Relaxed structures from a DFT study of interstitial Cu at the Lomer edge dislocation in Ge (Fd-3m)

They can include metastable forms and reference structures, such as a clean host or a free molecule. Learned potentials proposed many of the starting structures, and made any amorphous part.

The defect in the dipole's cell (CuGe560, charge -1), relaxed in r2SCAN:
561
Lattice="19.962 -20.1924 -2.0262 19.9653 20.1924 1.9898 0 0 16.0607" pbc="T T T"
Ge 28.534 -6.348 -0.051
Ge 30.572 -4.845 -0.06
Ge 20.056 -18.025 -0.018
Ge 22.157 -16.589 -0.023
Ge 18.191 -16.524 -0.029
Ge 20.491 -12.266 -0.02
Ge 24.497 -12.275 -0.025
Ge 16.584 -12.211 -0.014
Ge 12.657 -12.086 -0.012
Ge 26.564 -10.854 -0.028
Ge 10.644 -10.762 -0.011
Ge 14.66 -10.764 -0.014
Ge 18.557 -10.792 -0.016
Ge 22.499 -10.818 -0.023
Ge 8.645 -6.771 -0.009
Ge 12.64 -6.77 -0.012
Ge 16.518 -6.607 -0.015
Ge 20.393 -6.49 -0.02
Ge 24.426 -6.451 -0.024
Ge 32.655 -6.319 -0.039
Ge 10.642 -5.473 -0.01
Ge 6.78 -5.262 -0.008
Ge 14.505 -5.264 -0.013
Ge 18.354 -5.056 -0.017
Ge 22.333 -5.033 -0.02
Ge 26.398 -4.96 -0.025
Ge 34.802 -4.935 -0.017
Ge 9.398 -1.309 -0.01
Ge 11.891 -1.31 -0.011
Ge 5.633 -0.82 -0.005
Ge 15.655 -0.82 -0.016
Ge 1.599 -0.741 -0.001
Ge 19.689 -0.745 -0.018
Ge 23.732 -0.692 -0.02
Ge 37.482 -0.684 -0.029
Ge 27.832 -0.559 -0.021
Ge 33.386 -0.554 -0.01
Ge 30.607 -3.305 1.913
Ge 19.715 -19.436 1.989
Ge 22.334 -15.155 1.986
Ge 18.365 -15.121 1.99
Ge 20.397 -13.69 1.988
Ge 24.423 -13.74 1.983
Ge 16.515 -13.584 1.993
Ge 10.643 -9.425 1.997
Ge 14.661 -9.423 1.994
Ge 18.558 -9.397 1.991
Ge 22.5 -9.366 1.985
Ge 26.565 -9.351 1.981
Ge 30.605 -9.339 1.977
Ge 8.629 -8.101 1.999
Ge 12.655 -8.101 1.995
Ge 16.585 -7.978 1.993
Ge 20.486 -7.918 1.988
Ge 24.5 -7.918 1.984
Ge 28.573 -7.838 1.976
Ge 10.644 -4.172 1.997
Ge 6.869 -3.901 1.999
Ge 14.421 -3.902 1.995
Ge 18.173 -3.638 1.99
Ge 22.158 -3.596 1.987
Ge 26.278 -3.489 1.983
Ge 34.931 -3.46 2
Ge 8.872 -2.597 1.998
Ge 12.418 -2.6 1.996
Ge 5.191 -2.217 2.003
Ge 16.099 -2.217 1.992
Ge 20.051 -2.153 1.99
Ge 24.075 -2.111 1.988
Ge 37.146 -2.08 1.996
Ge 28.263 -1.984 1.977
Ge 32.923 -1.969 1.991
Ge 8.277 1.972 2
Ge 13.018 1.971 1.994
Ge 4.11 2.116 2.004
Ge 17.189 2.114 1.99
Ge 21.211 2.158 1.987
Ge 25.162 2.22 1.99
Ge 36.118 2.241 2.004
Ge 28.82 2.632 1.958
Ge 32.393 2.596 1.966
Ge 10.646 3.238 1.997
Ge 6.306 3.496 2
Ge 14.989 3.495 1.994
Ge 19.105 3.602 1.99
Ge 23.088 3.643 1.987
Ge 26.819 3.928 1.969
Ge 34.405 3.895 1.978
Ge 30.62 4.175 1.976
Ge 8.619 7.824 1.998
Ge 12.672 7.825 1.995
Ge 16.754 7.921 1.992
Ge 20.764 7.926 1.988
Ge 24.663 7.988 1.983
Ge 28.597 8.106 1.982
Ge 10.643 9.331 1.996
Ge 14.684 9.344 1.994
Ge 18.752 9.375 1.991
Ge 22.691 9.408 1.985
Ge 26.592 9.429 1.983
Ge 24.733 13.588 1.983
Ge 20.852 13.71 1.99
Ge 16.815 13.755 1.998
Ge 22.895 15.139 1.987
Ge 18.911 15.17 1.994
Ge 20.057 -18.024 3.996
Ge 22.158 -16.587 3.996
Ge 18.191 -16.523 4.008
Ge 20.491 -12.265 3.997
Ge 24.498 -12.274 3.991
Ge 16.585 -12.211 3.999
Ge 12.657 -12.086 4.002
Ge 26.564 -10.853 3.989
Ge 10.644 -10.762 4.005
Ge 14.66 -10.763 4.001
Ge 18.557 -10.792 3.999
Ge 22.499 -10.817 3.993
Ge 8.645 -6.77 4.006
Ge 12.641 -6.77 4.003
Ge 16.518 -6.607 4
Ge 20.395 -6.49 3.995
Ge 24.43 -6.449 3.991
Ge 28.555 -6.321 3.987
Ge 32.643 -6.312 3.985
Ge 10.642 -5.473 4.005
Ge 6.78 -5.262 4.006
Ge 14.506 -5.264 4.002
Ge 18.355 -5.056 3.997
Ge 22.336 -5.033 3.994
Ge 26.402 -4.956 3.99
Ge 34.8 -4.953 3.982
Ge 30.59 -4.784 3.985
Ge 9.403 -1.309 4.005
Ge 11.894 -1.311 4.004
Ge 31.462 -1.184 3.983
Ge 5.646 -0.82 4.01
Ge 15.656 -0.82 3.999
Ge 1.627 -0.737 4.012
Ge 19.692 -0.744 3.997
Ge 23.743 -0.686 3.994
Ge 37.519 -0.624 3.978
Ge 27.893 -0.537 3.989
Cu 33.671 -0.425 3.988
Ge 7.871 0.556 4.008
Ge 13.427 0.556 4.001
Ge 3.776 0.698 4.012
Ge 17.533 0.696 3.997
Ge 21.579 0.749 3.994
Ge 25.634 0.817 3.992
Ge 35.629 0.858 3.98
Ge 31.887 1.326 3.986
Ge 29.362 1.404 3.986
Ge 10.646 4.775 4.005
Ge 6.436 4.958 4.008
Ge 14.857 4.958 4.001
Ge 18.922 5.037 3.997
Ge 22.901 5.062 3.994
Ge 26.744 5.274 3.989
Ge 34.468 5.262 3.985
Ge 30.613 5.473 3.987
Ge 8.593 6.307 4.006
Ge 12.697 6.307 4.003
Ge 16.829 6.454 4
Ge 20.861 6.497 3.996
Ge 24.734 6.618 3.99
Ge 28.615 6.773 3.988
Ge 32.608 6.774 3.985
Ge 14.682 10.85 4.002
Ge 18.75 10.829 3.999
Ge 22.69 10.802 3.992
Ge 26.59 10.77 3.99
Ge 24.665 12.217 3.991
Ge 16.747 12.28 4.001
Ge 20.76 12.281 3.995
Ge 12.667 12.363 4.002
Ge 19.089 16.608 4.001
Ge 23.08 16.557 3.994
Ge 21.204 18.045 3.998
Ge 19.678 -19.438 5.999
Ge 22.335 -15.155 6.003
Ge 18.368 -15.117 6.011
Ge 20.4 -13.687 6.008
Ge 24.423 -13.739 6
Ge 16.517 -13.581 6.009
Ge 10.643 -9.425 6.012
Ge 14.66 -9.423 6.008
Ge 18.558 -9.397 6.006
Ge 22.5 -9.366 6.001
Ge 26.565 -9.351 5.997
Ge 30.605 -9.339 5.996
Ge 8.629 -8.101 6.014
Ge 12.655 -8.101 6.01
Ge 16.585 -7.978 6.008
Ge 20.487 -7.918 6.004
Ge 24.5 -7.918 5.999
Ge 28.573 -7.837 5.999
Ge 10.644 -4.172 6.012
Ge 6.869 -3.901 6.014
Ge 14.421 -3.902 6.01
Ge 18.174 -3.637 6.004
Ge 22.158 -3.596 6
Ge 26.279 -3.487 5.995
Ge 34.932 -3.46 5.966
Ge 8.872 -2.597 6.012
Ge 12.418 -2.6 6.012
Ge 5.191 -2.217 6.016
Ge 16.099 -2.217 6.006
Ge 20.051 -2.153 6.004
Ge 24.076 -2.111 5.999
Ge 37.146 -2.079 5.961
Ge 28.264 -1.983 6.001
Ge 32.922 -1.974 5.979
Ge 8.278 1.972 6.016
Ge 13.018 1.971 6.009
Ge 4.111 2.116 6.02
Ge 17.189 2.114 6.005
Ge 21.211 2.158 6.001
Ge 25.162 2.22 5.994
Ge 36.118 2.241 5.958
Ge 28.82 2.632 6.015
Ge 32.394 2.595 6.007
Ge 10.646 3.239 6.013
Ge 6.306 3.496 6.016
Ge 14.989 3.495 6.009
Ge 19.104 3.602 6.005
Ge 23.087 3.643 6.001
Ge 26.819 3.927 6.008
Ge 34.405 3.895 5.991
Ge 30.62 4.174 5.997
Ge 8.619 7.825 6.014
Ge 12.671 7.827 6.011
Ge 16.753 7.922 6.008
Ge 20.764 7.926 6.003
Ge 24.663 7.988 5.999
Ge 28.597 8.106 5.995
Ge 10.643 9.334 6.013
Ge 14.683 9.345 6.009
Ge 18.752 9.375 6.006
Ge 22.691 9.408 6
Ge 26.592 9.429 5.997
Ge 24.732 13.589 5.998
Ge 20.852 13.709 6.004
Ge 16.818 13.751 6.008
Ge 22.894 15.139 6.001
Ge 18.912 15.169 6.004
Ge 30.608 -3.305 6.058
Ge 20.041 -18.034 8.01
Ge 22.146 -16.592 8.008
Ge 18.167 -16.543 8.011
Ge 20.492 -12.263 8.014
Ge 24.497 -12.274 8.007
Ge 16.584 -12.21 8.015
Ge 12.657 -12.084 8.018
Ge 26.564 -10.854 8.006
Ge 10.643 -10.761 8.02
Ge 14.661 -10.761 8.017
Ge 18.557 -10.791 8.014
Ge 22.5 -10.816 8.01
Ge 8.645 -6.77 8.022
Ge 12.64 -6.769 8.018
Ge 16.518 -6.606 8.015
Ge 20.393 -6.489 8.01
Ge 24.426 -6.45 8.006
Ge 28.534 -6.347 8.027
Ge 32.655 -6.318 8.007
Ge 10.642 -5.473 8.02
Ge 6.78 -5.262 8.022
Ge 14.505 -5.264 8.018
Ge 18.354 -5.055 8.012
Ge 22.334 -5.033 8.009
Ge 26.399 -4.958 8.004
Ge 34.802 -4.935 7.982
Ge 30.572 -4.844 8.033
Ge 9.398 -1.31 8.02
Ge 11.891 -1.31 8.019
Ge 5.634 -0.82 8.025
Ge 15.655 -0.82 8.014
Ge 1.6 -0.741 8.025
Ge 19.689 -0.745 8.012
Ge 23.732 -0.692 8.007
Ge 37.482 -0.684 7.987
Ge 27.833 -0.559 8.001
Ge 33.387 -0.554 7.976
Ge 7.864 0.556 8.023
Ge 13.426 0.556 8.016
Ge 3.758 0.696 8.026
Ge 17.531 0.696 8.012
Ge 21.574 0.749 8.009
Ge 25.607 0.826 8.006
Ge 35.621 0.85 7.969
Ge 29.359 1.316 8.003
Ge 31.849 1.31 8.007
Ge 10.646 4.775 8.02
Ge 6.436 4.958 8.024
Ge 14.857 4.958 8.016
Ge 18.921 5.037 8.012
Ge 22.9 5.062 8.008
Ge 26.737 5.284 8.013
Ge 34.471 5.265 7.995
Ge 30.613 5.481 8.003
Ge 8.593 6.307 8.022
Ge 12.697 6.307 8.019
Ge 16.829 6.455 8.015
Ge 20.86 6.497 8.011
Ge 24.727 6.624 8.011
Ge 28.612 6.776 8.004
Ge 32.61 6.778 8.001
Ge 14.682 10.849 8.017
Ge 18.75 10.83 8.013
Ge 22.69 10.802 8.008
Ge 26.59 10.77 8.005
Ge 24.665 12.217 8.005
Ge 16.747 12.28 8.014
Ge 20.76 12.28 8.01
Ge 12.667 12.363 8.02
Ge 19.088 16.61 8.008
Ge 23.08 16.557 8.009
Ge 21.204 18.045 8.006
Ge 19.675 -19.441 10.019
Ge 22.328 -15.16 10.015
Ge 18.352 -15.129 10.02
Ge 20.391 -13.695 10.018
Ge 24.417 -13.744 10.011
Ge 16.513 -13.58 10.023
Ge 10.643 -9.424 10.027
Ge 14.661 -9.421 10.024
Ge 18.557 -9.396 10.022
Ge 22.5 -9.363 10.016
Ge 26.559 -9.362 10.021
Ge 30.607 -9.342 10.011
Ge 8.63 -8.101 10.029
Ge 12.655 -8.1 10.026
Ge 16.585 -7.976 10.023
Ge 20.486 -7.917 10.019
Ge 24.5 -7.918 10.014
Ge 28.565 -7.855 10.024
Ge 10.643 -4.172 10.027
Ge 6.868 -3.901 10.029
Ge 14.42 -3.902 10.025
Ge 18.173 -3.638 10.02
Ge 22.157 -3.598 10.016
Ge 26.272 -3.495 10.012
Ge 34.943 -3.49 10.002
Ge 30.607 -3.258 10.003
Ge 8.871 -2.597 10.027
Ge 12.416 -2.599 10.027
Ge 5.188 -2.217 10.032
Ge 16.098 -2.217 10.022
Ge 20.05 -2.153 10.019
Ge 24.073 -2.11 10.016
Ge 37.139 -2.101 9.997
Ge 28.243 -1.972 10.011
Ge 32.975 -1.963 9.995
Ge 8.273 1.971 10.031
Ge 13.017 1.971 10.024
Ge 4.101 2.113 10.034
Ge 17.188 2.114 10.02
Ge 21.21 2.157 10.016
Ge 25.159 2.222 10.014
Ge 36.06 2.222 9.996
Ge 28.836 2.605 10.01
Ge 32.38 2.602 10.009
Ge 10.644 3.238 10.027
Ge 6.3 3.495 10.03
Ge 14.988 3.495 10.024
Ge 19.104 3.602 10.02
Ge 23.085 3.645 10.017
Ge 26.832 3.91 10.012
Ge 34.383 3.908 10.006
Ge 30.609 4.179 10.009
Ge 8.619 7.824 10.03
Ge 12.672 7.826 10.027
Ge 16.753 7.922 10.023
Ge 20.763 7.926 10.018
Ge 24.66 7.992 10.018
Ge 28.596 8.108 10.011
Ge 10.643 9.331 10.028
Ge 14.684 9.344 10.025
Ge 18.752 9.376 10.021
Ge 22.689 9.41 10.017
Ge 26.591 9.43 10.013
Ge 24.733 13.589 10.013
Ge 20.851 13.711 10.016
Ge 16.815 13.755 10.018
Ge 22.895 15.139 10.015
Ge 18.91 15.171 10.014
Ge 20.041 -18.034 12.028
Ge 22.146 -16.591 12.024
Ge 18.167 -16.543 12.027
Ge 20.49 -12.264 12.023
Ge 24.491 -12.283 12.02
Ge 16.583 -12.21 12.031
Ge 12.657 -12.084 12.033
Ge 26.555 -10.87 12.019
Ge 10.643 -10.761 12.035
Ge 14.66 -10.761 12.031
Ge 18.556 -10.792 12.029
Ge 22.498 -10.818 12.02
Ge 8.645 -6.77 12.037
Ge 12.641 -6.769 12.033
Ge 16.518 -6.606 12.031
Ge 20.394 -6.49 12.026
Ge 24.427 -6.452 12.022
Ge 28.554 -6.318 12.018
Ge 32.657 -6.311 12.015
Ge 10.642 -5.473 12.035
Ge 6.78 -5.262 12.037
Ge 14.505 -5.263 12.033
Ge 18.354 -5.055 12.028
Ge 22.335 -5.033 12.025
Ge 26.4 -4.957 12.02
Ge 34.81 -4.952 12.013
Ge 30.604 -4.778 12.017
Ge 9.397 -1.309 12.035
Ge 11.89 -1.31 12.034
Ge 5.631 -0.82 12.041
Ge 15.654 -0.82 12.029
Ge 1.597 -0.743 12.042
Ge 19.689 -0.745 12.027
Ge 23.73 -0.693 12.024
Ge 37.483 -0.689 12.009
Ge 27.835 -0.557 12.021
Ge 33.382 -0.556 12.014
Ge 7.862 0.555 12.038
Ge 13.425 0.556 12.031
Ge 3.755 0.695 12.042
Ge 17.531 0.696 12.028
Ge 21.573 0.749 12.024
Ge 25.606 0.824 12.023
Ge 35.611 0.832 12.011
Ge 29.362 1.317 12.017
Ge 31.854 1.317 12.017
Ge 10.646 4.773 12.035
Ge 6.433 4.956 12.038
Ge 14.857 4.957 12.031
Ge 18.922 5.036 12.027
Ge 22.899 5.063 12.024
Ge 26.746 5.271 12.019
Ge 34.467 5.267 12.015
Ge 30.608 5.48 12.017
Ge 8.591 6.303 12.036
Ge 12.697 6.305 12.033
Ge 16.83 6.453 12.03
Ge 20.86 6.498 12.026
Ge 24.734 6.616 12.021
Ge 28.611 6.778 12.019
Ge 32.605 6.778 12.015
Ge 14.686 10.845 12.035
Ge 18.75 10.831 12.028
Ge 22.687 10.807 12.022
Ge 26.59 10.771 12.02
Ge 24.665 12.218 12.021
Ge 16.747 12.282 12.027
Ge 20.758 12.285 12.024
Ge 12.674 12.358 12.036
Ge 19.092 16.601 12.025
Ge 23.078 16.556 12.024
Ge 21.2 18.043 12.023
Ge 19.677 -19.438 14.038
Ge 22.333 -15.157 14.032
Ge 18.367 -15.117 14.029
Ge 20.399 -13.688 14.028
Ge 24.42 -13.743 14.029
Ge 16.517 -13.581 14.038
Ge 10.643 -9.425 14.043
Ge 14.66 -9.423 14.04
Ge 18.557 -9.397 14.037
Ge 22.498 -9.367 14.029
Ge 26.558 -9.363 14.017
Ge 30.606 -9.342 14.022
Ge 8.629 -8.101 14.044
Ge 12.655 -8.101 14.041
Ge 16.585 -7.978 14.038
Ge 20.486 -7.918 14.034
Ge 24.499 -7.92 14.028
Ge 28.564 -7.855 14.012
Ge 10.643 -4.172 14.043
Ge 6.868 -3.901 14.045
Ge 14.42 -3.902 14.041
Ge 18.173 -3.638 14.035
Ge 22.156 -3.598 14.032
Ge 26.272 -3.495 14.028
Ge 34.943 -3.49 14.025
Ge 30.606 -3.258 14.03
Ge 8.871 -2.597 14.043
Ge 12.416 -2.599 14.042
Ge 5.188 -2.217 14.048
Ge 16.098 -2.217 14.037
Ge 20.05 -2.153 14.035
Ge 24.073 -2.11 14.033
Ge 37.139 -2.101 14.022
Ge 28.243 -1.972 14.03
Ge 32.975 -1.964 14.032
Ge 8.273 1.971 14.046
Ge 13.017 1.971 14.039
Ge 4.101 2.113 14.05
Ge 17.188 2.114 14.035
Ge 21.21 2.157 14.033
Ge 25.158 2.221 14.031
Ge 36.06 2.222 14.027
Ge 28.836 2.605 14.025
Ge 32.38 2.602 14.024
Ge 10.644 3.238 14.043
Ge 6.3 3.494 14.046
Ge 14.988 3.495 14.039
Ge 19.104 3.602 14.035
Ge 23.085 3.645 14.032
Ge 26.832 3.91 14.026
Ge 34.383 3.908 14.024
Ge 30.609 4.179 14.024
Ge 8.619 7.821 14.044
Ge 12.673 7.823 14.041
Ge 16.756 7.919 14.038
Ge 20.763 7.927 14.033
Ge 24.66 7.993 14.024
Ge 28.596 8.108 14.026
Ge 10.645 9.328 14.042
Ge 14.688 9.338 14.039
Ge 18.752 9.377 14.037
Ge 22.688 9.411 14.028
Ge 26.59 9.43 14.028
Ge 24.733 13.589 14.029
Ge 16.823 13.746 14.038
Ge 20.853 13.709 14.034
Ge 22.895 15.139 14.031
Ge 18.912 15.168 14.035
Ge 13.426 0.556 16.047
Ge 17.531 0.696 16.043
Ge 21.574 0.749 16.04
Ge 25.607 0.826 16.04
Ge 29.359 1.316 16.032
Ge 31.85 1.311 16.026
Ge 14.858 4.957 16.047
Ge 18.922 5.036 16.043
Ge 22.9 5.062 16.04
Ge 26.736 5.284 16.025
Ge 34.471 5.265 16.035
Ge 30.613 5.481 16.031
Ge 12.698 6.305 16.049
Ge 16.83 6.453 16.046
Ge 20.861 6.497 16.042
Ge 24.727 6.625 16.03
Ge 28.612 6.776 16.034
Ge 32.61 6.778 16.03
Ge 14.686 10.844 16.044
Ge 18.75 10.831 16.046
Ge 22.69 10.802 16.038
Ge 26.59 10.77 16.036
Ge 24.665 12.217 16.036
Ge 16.747 12.282 16.049
Ge 20.76 12.281 16.042
Ge 12.674 12.357 16.046
Ge 19.092 16.601 16.045
Ge 23.078 16.556 16.04
Ge 21.2 18.043 16.041
Ge 7.863 0.556 16.054
Ge 3.758 0.696 16.058
Ge 35.62 0.85 16.052
Ge 10.647 4.773 16.05
Ge 6.435 4.957 16.053
Ge 8.593 6.304 16.051
